Relaxed structures from a DFT study of an adlayer of Cp on Sc/Si-terminated ScSi(010) (axes c < a < b)

They can include metastable forms and reference structures, such as a clean host or a free molecule. Learned potentials proposed many of the starting structures, and made any amorphous part.

A slab (C5H5Sc32Si32), relaxed in rev-vdW-DF2 with the first 32 atoms held:
74
Lattice="10.8048 0 0 -0.896 10.7675 0 0 0 27.5" pbc="T T F"
Sc 0.619 0.673 6
Sc 6.022 0.673 6
Sc 3.096 3.365 6
Sc 8.499 3.365 6
Sc 0.171 6.057 6
Sc 5.574 6.057 6
Sc 2.648 8.749 6
Sc 8.051 8.749 6
Si 3.321 0.673 6.562
Si 8.723 0.673 6.562
Si 0.395 3.365 6.562
Si 5.798 3.365 6.562
Si 2.873 6.057 6.562
Si 8.275 6.057 6.562
Si -0.053 8.749 6.562
Si 5.35 8.749 6.562
Si 4.559 2.019 8.182
Si 9.961 2.019 8.182
Si 1.634 4.711 8.182
Si 7.036 4.711 8.182
Si 4.111 7.403 8.182
Si 9.514 7.403 8.182
Si 1.186 10.095 8.182
Si 6.588 10.095 8.182
Sc 1.858 2.019 8.744
Sc 7.26 2.019 8.744
Sc 4.335 4.711 8.744
Sc 9.738 4.711 8.744
Sc 1.41 7.403 8.744
Sc 6.812 7.403 8.744
Sc 3.887 10.095 8.744
Sc 9.289 10.095 8.744
Sc 4.56 2.024 10.932
Sc 9.958 2.015 10.938
Sc 7.032 4.709 10.931
Sc 9.518 7.404 10.932
Sc 1.184 10.09 10.931
Sc 6.591 10.098 10.938
Sc 1.638 4.715 10.954
Sc 4.107 7.398 10.954
Si 1.861 2.026 11.492
Si 7.259 2.018 11.497
Si 4.325 4.718 11.528
Si 9.744 4.715 11.491
Si 1.418 7.393 11.526
Si 6.805 7.399 11.489
Si 3.884 10.088 11.488
Si 9.289 10.093 11.498
Si 3.099 3.357 13.14
Si 0.163 6.059 13.137
Si 5.587 6.053 13.128
Si 2.644 8.762 13.125
Si 0.62 0.678 13.159
Si 6.021 0.663 13.159
Si 8.505 3.366 13.158
Si 8.042 8.747 13.159
Sc 3.32 0.671 13.561
Sc 8.722 0.672 13.58
Sc 0.402 3.373 13.586
Sc 5.804 3.36 13.571
Sc 8.275 6.057 13.561
Sc 5.331 8.73 13.597
Sc -0.056 8.752 13.572
Sc 2.878 6.063 13.956
C 3.659 7.065 16.12
H 5.063 5.328 16.219
C 4.041 5.698 16.19
C 1.749 5.8 16.237
C 2.239 7.127 16.157
H 4.333 7.923 16.165
H 1.647 8.039 16.176
H 2.819 3.835 16.324
C 2.862 4.92 16.258
H 0.701 5.516 16.298

A slab (C5H5Sc32Si32), relaxed in rev-vdW-DF2 with the first 32 atoms held:
74
Lattice="10.8048 0 0 -0.896 10.7675 0 0 0 27.5" pbc="T T F"
Sc 0.619 0.673 6
Sc 6.022 0.673 6
Sc 3.096 3.365 6
Sc 8.499 3.365 6
Sc 0.171 6.057 6
Sc 5.574 6.057 6
Sc 2.648 8.749 6
Sc 8.051 8.749 6
Si 3.321 0.673 6.562
Si 8.723 0.673 6.562
Si 0.395 3.365 6.562
Si 5.798 3.365 6.562
Si 2.873 6.057 6.562
Si 8.275 6.057 6.562
Si -0.053 8.749 6.562
Si 5.35 8.749 6.562
Si 4.559 2.019 8.182
Si 9.961 2.019 8.182
Si 1.634 4.711 8.182
Si 7.036 4.711 8.182
Si 4.111 7.403 8.182
Si 9.514 7.403 8.182
Si 1.186 10.095 8.182
Si 6.588 10.095 8.182
Sc 1.858 2.019 8.744
Sc 7.26 2.019 8.744
Sc 4.335 4.711 8.744
Sc 9.738 4.711 8.744
Sc 1.41 7.403 8.744
Sc 6.812 7.403 8.744
Sc 3.887 10.095 8.744
Sc 9.289 10.095 8.744
Sc 4.56 2.024 10.932
Sc 9.958 2.015 10.938
Sc 7.032 4.709 10.931
Sc 9.519 7.404 10.933
Sc 1.185 10.09 10.932
Sc 6.591 10.098 10.938
Sc 1.637 4.715 10.954
Sc 4.107 7.399 10.954
Si 1.861 2.026 11.49
Si 7.259 2.018 11.498
Si 4.325 4.718 11.526
Si 9.744 4.714 11.492
Si 1.418 7.394 11.528
Si 6.806 7.399 11.488
Si 3.884 10.088 11.49
Si 9.289 10.094 11.496
Si 3.099 3.356 13.135
Si 0.163 6.059 13.14
Si 5.587 6.053 13.124
Si 2.644 8.761 13.13
Si 0.62 0.68 13.158
Si 6.021 0.665 13.159
Si 8.504 3.366 13.159
Si 8.041 8.747 13.159
Sc 3.321 0.674 13.561
Sc 8.722 0.672 13.58
Sc 0.404 3.373 13.587
Sc 5.8 3.363 13.573
Sc 8.273 6.056 13.561
Sc 5.334 8.729 13.595
Sc -0.059 8.755 13.57
Sc 2.877 6.063 13.955
C 3.95 5.426 16.144
C 3.87 6.846 16.127
H 4.869 4.844 16.162
C 2.629 4.919 16.222
C 2.499 7.21 16.207
H 4.723 7.527 16.17
H 2.116 8.226 16.241
H 2.36 3.866 16.279
H 0.652 5.963 16.328
C 1.735 6.021 16.261

A slab (C5H5Sc32Si32), relaxed in rev-vdW-DF2 with the first 32 atoms held:
74
Lattice="10.8048 0 0 -0.896 10.7675 0 0 0 27.5" pbc="T T F"
Sc 0.619 0.673 6
Sc 6.022 0.673 6
Sc 3.096 3.365 6
Sc 8.499 3.365 6
Sc 0.171 6.057 6
Sc 5.574 6.057 6
Sc 2.648 8.749 6
Sc 8.051 8.749 6
Si 3.321 0.673 6.562
Si 8.723 0.673 6.562
Si 0.395 3.365 6.562
Si 5.798 3.365 6.562
Si 2.873 6.057 6.562
Si 8.275 6.057 6.562
Si -0.053 8.749 6.562
Si 5.35 8.749 6.562
Si 4.559 2.019 8.182
Si 9.961 2.019 8.182
Si 1.634 4.711 8.182
Si 7.036 4.711 8.182
Si 4.111 7.403 8.182
Si 9.514 7.403 8.182
Si 1.186 10.095 8.182
Si 6.588 10.095 8.182
Sc 1.858 2.019 8.744
Sc 7.26 2.019 8.744
Sc 4.335 4.711 8.744
Sc 9.738 4.711 8.744
Sc 1.41 7.403 8.744
Sc 6.812 7.403 8.744
Sc 3.887 10.095 8.744
Sc 9.289 10.095 8.744
Sc 4.548 2.028 10.947
Sc 9.966 2.002 10.948
Sc 1.641 4.704 10.916
Sc 7.019 4.714 10.948
Sc 4.13 7.401 10.947
Sc 9.506 7.41 10.916
Sc 1.182 10.114 10.947
Sc 6.597 10.085 10.947
Si 1.846 2.028 11.533
Si 7.26 2.019 11.489
Si 4.327 4.722 11.531
Si 9.722 4.694 11.451
Si 1.426 7.42 11.451
Si 6.822 7.392 11.533
Si 3.887 10.095 11.491
Si 9.301 10.088 11.532
Si 0.172 6.057 12.926
Si 8.496 3.364 13.131
Si 2.648 8.75 13.137
Si 0.619 0.676 13.209
Si 6.022 0.674 13.16
Si 3.09 3.372 13.174
Si 5.575 6.057 13.209
Si 8.059 8.742 13.174
Sc 3.326 0.667 13.586
Sc 8.717 0.679 13.584
Sc 5.804 3.361 13.585
Sc 5.343 8.755 13.585
Sc 0.377 3.474 13.666
Sc 8.386 6.046 13.666
Sc 2.77 6.068 13.653
Sc -0.034 8.646 13.654
C 0.81 5.027 16.002
C 10.192 5.042 15.996
C 1.259 6.378 15.999
C 9.763 6.398 15.99
C 0.12 7.222 15.994
H 9.544 4.176 16.127
H 1.443 4.154 16.179
H 2.287 6.72 16.17
H 8.746 6.753 16.192
H 0.136 8.301 16.197

A slab (C5H5Sc32Si32), relaxed in rev-vdW-DF2 with the first 32 atoms held:
74
Lattice="10.8048 0 0 -0.896 10.7675 0 0 0 27.5" pbc="T T F"
Sc 0.619 0.673 6
Sc 6.022 0.673 6
Sc 3.096 3.365 6
Sc 8.499 3.365 6
Sc 0.171 6.057 6
Sc 5.574 6.057 6
Sc 2.648 8.749 6
Sc 8.051 8.749 6
Si 3.321 0.673 6.562
Si 8.723 0.673 6.562
Si 0.395 3.365 6.562
Si 5.798 3.365 6.562
Si 2.873 6.057 6.562
Si 8.275 6.057 6.562
Si -0.053 8.749 6.562
Si 5.35 8.749 6.562
Si 4.559 2.019 8.182
Si 9.961 2.019 8.182
Si 1.634 4.711 8.182
Si 7.036 4.711 8.182
Si 4.111 7.403 8.182
Si 9.514 7.403 8.182
Si 1.186 10.095 8.182
Si 6.588 10.095 8.182
Sc 1.858 2.019 8.744
Sc 7.26 2.019 8.744
Sc 4.335 4.711 8.744
Sc 9.738 4.711 8.744
Sc 1.41 7.403 8.744
Sc 6.812 7.403 8.744
Sc 3.887 10.095 8.744
Sc 9.289 10.095 8.744
Sc 4.564 1.999 10.947
Sc 9.953 2.027 10.947
Sc 1.615 4.712 10.946
Sc 7.044 4.703 10.916
Sc 4.104 7.409 10.916
Sc 9.531 7.399 10.948
Sc 1.197 10.085 10.947
Sc 6.584 10.111 10.947
Si 1.859 2.018 11.491
Si 7.249 2.025 11.532
Si 4.319 4.692 11.45
Si 9.729 4.72 11.533
Si 1.418 7.39 11.531
Si 6.827 7.419 11.451
Si 3.9 10.085 11.533
Si 9.29 10.093 11.489
Si 5.573 6.056 12.926
Si 3.098 3.362 13.136
Si 8.054 8.748 13.132
Si 0.62 0.671 13.16
Si 6.022 0.669 13.209
Si 8.491 3.37 13.173
Si 0.171 6.055 13.208
Si 2.655 8.74 13.175
Sc 3.315 0.678 13.586
Sc 8.729 0.666 13.584
Sc 0.402 3.358 13.585
Sc -0.059 8.752 13.585
Sc 5.779 3.468 13.655
Sc 2.975 6.044 13.653
Sc 8.165 6.066 13.666
Sc 5.368 8.639 13.664
C 5.68 4.866 15.989
C 4.505 5.66 16
C 6.804 5.741 15.986
C 4.894 7.028 16.008
C 6.315 7.077 15.998
H 6.927 7.97 16.131
H 5.717 3.788 16.197
H 3.493 5.272 16.164
H 7.836 5.431 16.191
H 4.224 7.874 16.183

A slab (C5H5Sc32Si32), relaxed in rev-vdW-DF2 with the first 32 atoms held:
74
Lattice="10.8048 0 0 -0.896 10.7675 0 0 0 27.5" pbc="T T F"
Sc 0.619 0.673 6
Sc 6.022 0.673 6
Sc 3.096 3.365 6
Sc 8.499 3.365 6
Sc 0.171 6.057 6
Sc 5.574 6.057 6
Sc 2.648 8.749 6
Sc 8.051 8.749 6
Si 3.321 0.673 6.562
Si 8.723 0.673 6.562
Si 0.395 3.365 6.562
Si 5.798 3.365 6.562
Si 2.873 6.057 6.562
Si 8.275 6.057 6.562
Si -0.053 8.749 6.562
Si 5.35 8.749 6.562
Si 4.559 2.019 8.182
Si 9.961 2.019 8.182
Si 1.634 4.711 8.182
Si 7.036 4.711 8.182
Si 4.111 7.403 8.182
Si 9.514 7.403 8.182
Si 1.186 10.095 8.182
Si 6.588 10.095 8.182
Sc 1.858 2.019 8.744
Sc 7.26 2.019 8.744
Sc 4.335 4.711 8.744
Sc 9.738 4.711 8.744
Sc 1.41 7.403 8.744
Sc 6.812 7.403 8.744
Sc 3.887 10.095 8.744
Sc 9.289 10.095 8.744
Sc 4.564 2.002 10.948
Sc 9.952 2.027 10.947
Sc 1.617 4.713 10.948
Sc 7.044 4.704 10.916
Sc 4.104 7.41 10.916
Sc 9.533 7.4 10.947
Sc 1.196 10.085 10.947
Sc 6.585 10.113 10.947
Si 1.859 2.019 11.489
Si 7.249 2.027 11.533
Si 4.32 4.694 11.451
Si 9.73 4.721 11.532
Si 1.42 7.391 11.533
Si 6.829 7.42 11.451
Si 3.9 10.088 11.531
Si 9.29 10.094 11.491
Si 5.574 6.057 12.926
Si 3.096 3.362 13.131
Si 8.053 8.748 13.136
Si 0.62 0.673 13.16
Si 6.022 0.674 13.209
Si 8.492 3.372 13.174
Si 0.174 6.057 13.209
Si 2.657 8.743 13.175
Sc 3.316 0.679 13.585
Sc 8.73 0.667 13.585
Sc 0.402 3.36 13.584
Sc -0.059 8.754 13.586
Sc 5.779 3.474 13.666
Sc 2.983 6.047 13.665
Sc 8.17 6.067 13.655
Sc 5.37 8.647 13.653
C 5.997 4.866 15.988
C 4.619 5.216 15.998
C 6.753 6.074 15.992
C 4.522 6.635 16.005
C 5.844 7.162 16
H 3.792 4.518 16.13
H 6.411 3.871 16.192
H 7.829 6.149 16.197
H 3.613 7.216 16.181
H 6.127 8.207 16.167

A slab (C10H10Sc32Si32), relaxed in rev-vdW-DF2 with the first 32 atoms held:
84
Lattice="10.8048 0 0 -0.896 10.7675 0 0 0 27.5" pbc="T T F"
Sc 0.619 0.673 6
Sc 6.022 0.673 6
Sc 3.096 3.365 6
Sc 8.499 3.365 6
Sc 0.171 6.057 6
Sc 5.574 6.057 6
Sc 2.648 8.749 6
Sc 8.051 8.749 6
Si 3.321 0.673 6.562
Si 8.723 0.673 6.562
Si 0.395 3.365 6.562
Si 5.798 3.365 6.562
Si 2.873 6.057 6.562
Si 8.275 6.057 6.562
Si -0.053 8.749 6.562
Si 5.35 8.749 6.562
Si 4.559 2.019 8.182
Si 9.961 2.019 8.182
Si 1.634 4.711 8.182
Si 7.036 4.711 8.182
Si 4.111 7.403 8.182
Si 9.514 7.403 8.182
Si 1.186 10.095 8.182
Si 6.588 10.095 8.182
Sc 1.858 2.019 8.744
Sc 7.26 2.019 8.744
Sc 4.335 4.711 8.744
Sc 9.738 4.711 8.744
Sc 1.41 7.403 8.744
Sc 6.812 7.403 8.744
Sc 3.887 10.095 8.744
Sc 9.289 10.095 8.744
Sc 4.553 2.013 10.925
Sc 7.043 4.718 10.923
Sc 9.507 7.395 10.924
Sc 1.193 10.1 10.924
Sc 9.968 2.026 10.951
Sc 1.626 4.703 10.952
Sc 4.117 7.412 10.951
Sc 6.581 10.089 10.951
Si 1.85 2.028 11.526
Si 7.263 2.017 11.485
Si 4.332 4.714 11.485
Si 9.747 4.704 11.528
Si 1.413 7.399 11.487
Si 6.804 7.413 11.525
Si 3.897 10.088 11.528
Si 9.287 10.096 11.483
Si 0.617 0.657 13.126
Si 6.026 0.687 13.138
Si 3.105 3.37 13.14
Si 8.484 3.363 13.127
Si 5.572 6.046 13.129
Si 0.174 6.065 13.141
Si 2.637 8.746 13.137
Si 8.063 8.754 13.13
Sc 5.799 3.369 13.55
Sc -0.056 8.747 13.55
Sc 3.317 0.674 13.568
Sc 8.73 0.679 13.611
Sc 2.878 6.061 13.599
Sc 8.271 6.059 13.572
Sc 0.388 3.355 13.961
Sc 5.351 8.754 13.961
C 10.307 2.431 16.121
C 6.258 7.894 16.138
H 1.412 1.271 16.206
H 9.548 1.645 16.169
C 0.909 2.235 16.182
C 10.054 3.829 16.175
H 9.07 4.292 16.198
H 4.404 6.651 16.223
H 7.046 7.143 16.16
C 4.861 7.639 16.176
C 4.188 8.887 16.248
C 6.442 9.301 16.18
H 7.407 9.806 16.227
H 5.866 0.212 16.305
C 1.521 3.509 16.26
H 2.59 3.695 16.326
C 0.497 4.492 16.255
H 0.638 5.568 16.322
H 3.112 9.026 16.301
C 5.163 9.912 16.25

A slab (C10H10Sc32Si32), relaxed in rev-vdW-DF2 with the first 32 atoms held:
84
Lattice="10.8048 0 0 -0.896 10.7675 0 0 0 27.5" pbc="T T F"
Sc 0.619 0.673 6
Sc 6.022 0.673 6
Sc 3.096 3.365 6
Sc 8.499 3.365 6
Sc 0.171 6.057 6
Sc 5.574 6.057 6
Sc 2.648 8.749 6
Sc 8.051 8.749 6
Si 3.321 0.673 6.562
Si 8.723 0.673 6.562
Si 0.395 3.365 6.562
Si 5.798 3.365 6.562
Si 2.873 6.057 6.562
Si 8.275 6.057 6.562
Si -0.053 8.749 6.562
Si 5.35 8.749 6.562
Si 4.559 2.019 8.182
Si 9.961 2.019 8.182
Si 1.634 4.711 8.182
Si 7.036 4.711 8.182
Si 4.111 7.403 8.182
Si 9.514 7.403 8.182
Si 1.186 10.095 8.182
Si 6.588 10.095 8.182
Sc 1.858 2.019 8.744
Sc 7.26 2.019 8.744
Sc 4.335 4.711 8.744
Sc 9.738 4.711 8.744
Sc 1.41 7.403 8.744
Sc 6.812 7.403 8.744
Sc 3.887 10.095 8.744
Sc 9.289 10.095 8.744
Sc 9.954 2.013 10.924
Sc 1.639 4.718 10.924
Sc 4.102 7.397 10.924
Sc 6.592 10.103 10.924
Sc 4.567 2.026 10.951
Sc 7.03 4.703 10.95
Sc 9.52 7.408 10.95
Sc 1.179 10.086 10.951
Si 1.86 2.017 11.484
Si 7.251 2.026 11.529
Si 4.343 4.702 11.523
Si 9.733 4.714 11.486
Si 1.4 7.41 11.53
Si 6.812 7.402 11.481
Si 3.882 10.098 11.488
Si 9.297 10.085 11.523
Si 0.621 0.683 13.129
Si 6.018 0.664 13.142
Si 3.087 3.36 13.132
Si 8.513 3.367 13.134
Si 0.167 6.043 13.137
Si 5.575 6.072 13.124
Si 8.035 8.744 13.126
Si 2.657 8.751 13.14
Sc 0.397 3.362 13.55
Sc 5.35 8.748 13.55
Sc 3.315 0.673 13.601
Sc 8.728 0.667 13.571
Sc 2.878 6.052 13.57
Sc 8.268 6.057 13.607
Sc 5.804 3.373 13.959
Sc -0.06 8.742 13.959
C 4.986 4.321 16.137
C 6.398 4.482 16.145
C 9.813 9.582 16.133
H 1.743 0.078 16.232
C 4.709 2.931 16.206
C 6.987 3.193 16.228
H 4.254 5.126 16.157
H 6.921 5.438 16.187
C 0.126 7.577 16.244
H 8.685 7.657 16.21
C 9.645 8.172 16.168
C 0.402 9.852 16.181
H 9.015 10.322 16.154
H 6.069 1.16 16.327
C 5.946 2.237 16.262
H 3.715 2.491 16.26
H 8.053 2.985 16.271
H 0.33 6.511 16.296
H 2.166 8.485 16.309
C 1.089 8.612 16.251

A slab (C10H10Sc32Si32), relaxed in rev-vdW-DF2 with the first 32 atoms held:
84
Lattice="10.8048 0 0 -0.896 10.7675 0 0 0 27.5" pbc="T T F"
Sc 0.619 0.673 6
Sc 6.022 0.673 6
Sc 3.096 3.365 6
Sc 8.499 3.365 6
Sc 0.171 6.057 6
Sc 5.574 6.057 6
Sc 2.648 8.749 6
Sc 8.051 8.749 6
Si 3.321 0.673 6.562
Si 8.723 0.673 6.562
Si 0.395 3.365 6.562
Si 5.798 3.365 6.562
Si 2.873 6.057 6.562
Si 8.275 6.057 6.562
Si -0.053 8.749 6.562
Si 5.35 8.749 6.562
Si 4.559 2.019 8.182
Si 9.961 2.019 8.182
Si 1.634 4.711 8.182
Si 7.036 4.711 8.182
Si 4.111 7.403 8.182
Si 9.514 7.403 8.182
Si 1.186 10.095 8.182
Si 6.588 10.095 8.182
Sc 1.858 2.019 8.744
Sc 7.26 2.019 8.744
Sc 4.335 4.711 8.744
Sc 9.738 4.711 8.744
Sc 1.41 7.403 8.744
Sc 6.812 7.403 8.744
Sc 3.887 10.095 8.744
Sc 9.289 10.095 8.744
Sc 4.563 2.027 10.95
Sc 9.952 2.014 10.923
Sc 1.637 4.72 10.923
Sc 4.103 7.397 10.924
Sc 6.593 10.102 10.923
Sc 7.027 4.704 10.95
Sc 9.519 7.412 10.95
Sc 1.178 10.089 10.95
Si 1.858 2.018 11.482
Si 7.25 2.029 11.526
Si 4.342 4.704 11.525
Si 9.732 4.715 11.487
Si 1.399 7.412 11.527
Si 6.813 7.401 11.485
Si 3.882 10.098 11.484
Si 9.296 10.088 11.525
Si 0.621 0.691 13.125
Si 6.016 0.66 13.127
Si 3.078 3.361 13.125
Si 8.504 3.369 13.139
Si 0.167 6.05 13.14
Si 5.574 6.068 13.137
Si 8.038 8.747 13.135
Si 2.66 8.755 13.131
Sc 0.393 3.365 13.549
Sc 5.347 8.751 13.549
Sc 3.318 0.676 13.617
Sc 8.722 0.674 13.569
Sc 2.871 6.057 13.568
Sc 8.272 6.059 13.594
Sc 5.784 3.361 13.956
Sc -0.053 8.759 13.958
C 4.935 2.411 16.116
C 0.746 9.738 16.124
H 10.466 0.006 16.178
H 6.894 1.335 16.198
H 4.214 1.592 16.166
C 6.349 2.276 16.172
C 6.905 3.575 16.248
C 4.623 3.796 16.172
H 3.621 4.218 16.192
C 5.84 4.512 16.248
H 2.097 7.958 16.224
C 1.087 8.359 16.191
C 9.604 8.533 16.237
C -0.671 9.843 16.16
H 1.446 10.575 16.174
H 7.965 3.806 16.314
H 5.936 5.593 16.311
H -0.192 6.536 16.322
C -0.117 7.618 16.256
H 8.548 8.281 16.295

A slab (C10H10Sc32Si32), relaxed in rev-vdW-DF2 with the first 32 atoms held:
84
Lattice="10.8048 0 0 -0.896 10.7675 0 0 0 27.5" pbc="T T F"
Sc 0.619 0.673 6
Sc 6.022 0.673 6
Sc 3.096 3.365 6
Sc 8.499 3.365 6
Sc 0.171 6.057 6
Sc 5.574 6.057 6
Sc 2.648 8.749 6
Sc 8.051 8.749 6
Si 3.321 0.673 6.562
Si 8.723 0.673 6.562
Si 0.395 3.365 6.562
Si 5.798 3.365 6.562
Si 2.873 6.057 6.562
Si 8.275 6.057 6.562
Si -0.053 8.749 6.562
Si 5.35 8.749 6.562
Si 4.559 2.019 8.182
Si 9.961 2.019 8.182
Si 1.634 4.711 8.182
Si 7.036 4.711 8.182
Si 4.111 7.403 8.182
Si 9.514 7.403 8.182
Si 1.186 10.095 8.182
Si 6.588 10.095 8.182
Sc 1.858 2.019 8.744
Sc 7.26 2.019 8.744
Sc 4.335 4.711 8.744
Sc 9.738 4.711 8.744
Sc 1.41 7.403 8.744
Sc 6.812 7.403 8.744
Sc 3.887 10.095 8.744
Sc 9.289 10.095 8.744
Sc 4.552 2.013 10.924
Sc 7.042 4.718 10.923
Sc 9.506 7.397 10.924
Sc 1.191 10.102 10.924
Sc 9.969 2.026 10.951
Sc 1.628 4.703 10.95
Sc 4.118 7.409 10.95
Sc 6.582 10.086 10.951
Si 1.849 2.027 11.529
Si 7.263 2.017 11.485
Si 4.332 4.714 11.485
Si 9.747 4.703 11.524
Si 1.412 7.401 11.482
Si 6.804 7.411 11.528
Si 3.897 10.087 11.525
Si 9.286 10.098 11.487
Si 0.618 0.662 13.14
Si 6.025 0.683 13.136
Si 3.11 3.37 13.135
Si 8.488 3.362 13.132
Si 5.572 6.042 13.131
Si 0.176 6.071 13.127
Si 2.634 8.744 13.126
Si 8.061 8.751 13.14
Sc 5.799 3.365 13.55
Sc -0.051 8.746 13.55
Sc 3.324 0.669 13.569
Sc 8.723 0.676 13.596
Sc 2.872 6.061 13.613
Sc 8.279 6.053 13.571
Sc 0.398 3.368 13.959
Sc 5.346 8.743 13.96
C 10.413 4.334 16.142
C 1.026 4.443 16.146
C 4.396 7.91 16.129
C 10.086 2.957 16.209
C 1.568 3.133 16.224
H 9.712 5.167 16.163
H 1.584 5.38 16.192
H 6.213 6.612 16.233
H 3.579 7.187 16.176
C 5.783 7.611 16.201
C 4.249 9.324 16.157
H 3.303 9.861 16.178
C 5.544 9.892 16.235
H 6.66 0.188 16.294
H 0.575 1.135 16.323
C 0.491 2.217 16.26
H 9.076 2.552 16.261
H 2.625 2.886 16.267
C 6.49 8.834 16.261
H 7.569 8.942 16.328

A slab (C15H15Sc32Si32), relaxed in rev-vdW-DF2 with the first 32 atoms held:
94
Lattice="10.8048 0 0 -0.896 10.7675 0 0 0 27.5" pbc="T T F"
Sc 0.619 0.673 6
Sc 6.022 0.673 6
Sc 3.096 3.365 6
Sc 8.499 3.365 6
Sc 0.171 6.057 6
Sc 5.574 6.057 6
Sc 2.648 8.749 6
Sc 8.051 8.749 6
Si 3.321 0.673 6.562
Si 8.723 0.673 6.562
Si 0.395 3.365 6.562
Si 5.798 3.365 6.562
Si 2.873 6.057 6.562
Si 8.275 6.057 6.562
Si -0.053 8.749 6.562
Si 5.35 8.749 6.562
Si 4.559 2.019 8.182
Si 9.961 2.019 8.182
Si 1.634 4.711 8.182
Si 7.036 4.711 8.182
Si 4.111 7.403 8.182
Si 9.514 7.403 8.182
Si 1.186 10.095 8.182
Si 6.588 10.095 8.182
Sc 1.858 2.019 8.744
Sc 7.26 2.019 8.744
Sc 4.335 4.711 8.744
Sc 9.738 4.711 8.744
Sc 1.41 7.403 8.744
Sc 6.812 7.403 8.744
Sc 3.887 10.095 8.744
Sc 9.289 10.095 8.744
Sc 4.551 2.01 10.93
Sc 9.963 2.03 10.942
Sc 1.624 4.714 10.949
Sc 7.034 4.708 10.921
Sc 4.123 7.405 10.942
Sc 9.522 7.411 10.936
Sc 1.197 10.106 10.95
Sc 6.593 10.084 10.949
Si 1.846 2.032 11.51
Si 7.259 2.007 11.489
Si 4.325 4.708 11.488
Si 9.741 4.715 11.522
Si 1.414 7.415 11.501
Si 6.817 7.406 11.522
Si 3.902 10.083 11.51
Si 9.303 10.099 11.5
Si 0.597 0.707 13.089
Si 6.011 0.666 13.141
Si 3.091 3.353 13.141
Si 8.48 3.363 13.132
Si 5.574 6.036 13.132
Si 0.172 6.103 13.093
Si 2.686 8.728 13.089
Si 8.099 8.753 13.093
Sc 3.3 0.65 13.598
Sc 8.707 0.663 13.613
Sc 5.786 3.351 13.554
Sc 2.865 6.04 13.613
Sc 8.278 6.059 13.58
Sc 0.368 3.42 13.966
Sc 5.409 8.725 13.966
Sc 0.01 8.815 13.972
H 1.399 0.543 15.982
H -0.395 5.766 16.044
H 7.814 8.159 16.042
H 2.46 9.509 15.979
C 1.314 4.333 16.106
C -0.045 4.746 16.114
H 2.198 4.975 16.14
C 6.769 8.422 16.113
C 1.406 9.289 16.065
C 6.243 9.742 16.106
C 0.37 10.242 16.066
H 6.81 10.676 16.139
C 1.341 2.921 16.241
C 9.953 3.598 16.234
C 5.692 7.523 16.234
C 0.832 8.006 16.234
C 9.945 9.564 16.236
C 4.834 9.652 16.243
H 2.246 2.328 16.349
C -0.002 2.467 16.309
H 8.867 3.579 16.271
H 5.764 6.439 16.271
C 4.494 8.275 16.311
H 1.367 7.069 16.35
C -0.571 8.18 16.352
H 8.966 10.02 16.354
H 4.167 10.504 16.351
H 10.472 1.447 16.479
H 3.506 7.861 16.482
H 9.52 7.404 16.615

A slab (C15H15Sc32Si32), relaxed in rev-vdW-DF2 with the first 32 atoms held:
94
Lattice="10.8048 0 0 -0.896 10.7675 0 0 0 27.5" pbc="T T F"
Sc 0.619 0.673 6
Sc 6.022 0.673 6
Sc 3.096 3.365 6
Sc 8.499 3.365 6
Sc 0.171 6.057 6
Sc 5.574 6.057 6
Sc 2.648 8.749 6
Sc 8.051 8.749 6
Si 3.321 0.673 6.562
Si 8.723 0.673 6.562
Si 0.395 3.365 6.562
Si 5.798 3.365 6.562
Si 2.873 6.057 6.562
Si 8.275 6.057 6.562
Si -0.053 8.749 6.562
Si 5.35 8.749 6.562
Si 4.559 2.019 8.182
Si 9.961 2.019 8.182
Si 1.634 4.711 8.182
Si 7.036 4.711 8.182
Si 4.111 7.403 8.182
Si 9.514 7.403 8.182
Si 1.186 10.095 8.182
Si 6.588 10.095 8.182
Sc 1.858 2.019 8.744
Sc 7.26 2.019 8.744
Sc 4.335 4.711 8.744
Sc 9.738 4.711 8.744
Sc 1.41 7.403 8.744
Sc 6.812 7.403 8.744
Sc 3.887 10.095 8.744
Sc 9.289 10.095 8.744
Sc 4.575 2.021 10.949
Sc 9.969 2.027 10.919
Sc 1.647 4.725 10.93
Sc 7.039 4.707 10.943
Sc 4.107 7.398 10.95
Sc 9.515 7.419 10.949
Sc 1.182 10.097 10.943
Sc 6.587 10.093 10.938
Si 1.875 2.028 11.487
Si 7.262 2.021 11.52
Si 4.353 4.704 11.513
Si 9.745 4.729 11.487
Si 1.402 7.419 11.513
Si 6.806 7.406 11.504
Si 3.891 10.088 11.504
Si 9.292 10.096 11.52
Si 6.025 0.642 13.097
Si 0.624 0.702 13.125
Si 3.11 3.379 13.145
Si 8.527 3.372 13.125
Si 5.597 6.037 13.093
Si 0.184 6.071 13.145
Si 8.02 8.749 13.097
Si 2.628 8.77 13.093
Sc 3.33 0.69 13.612
Sc 8.726 0.676 13.58
Sc 0.413 3.384 13.553
Sc 2.894 6.079 13.596
Sc 8.291 6.067 13.611
Sc 5.842 3.333 13.964
Sc 5.311 8.706 13.973
Sc -0.088 8.79 13.964
H 4.862 6.262 16.039
H 2.913 8.061 16.041
H 6.631 1.031 16.079
C 6.286 2.053 16.131
C 4.93 2.474 16.136
C 5.001 7.33 16.101
C 9.942 7.809 16.137
C 3.967 8.285 16.102
C 9.406 9.124 16.132
H 8.358 9.38 16.082
H 0.488 0.35 16.243
H 4.043 1.837 16.182
C 7.101 3.198 16.22
H 8.187 3.21 16.245
C 4.912 3.887 16.241
H 9.383 6.871 16.183
C 0.547 7.912 16.239
C 6.234 8.009 16.232
C 4.544 9.569 16.234
C -0.327 10.034 16.218
C 6.259 4.334 16.282
H 4.011 4.487 16.347
H 1.222 7.066 16.346
H 7.215 7.554 16.338
C 0.877 9.293 16.28
C 5.949 9.396 16.322
H 4.011 10.509 16.341
H 6.598 5.355 16.43
H 1.866 9.718 16.426
H 6.67 10.177 16.554
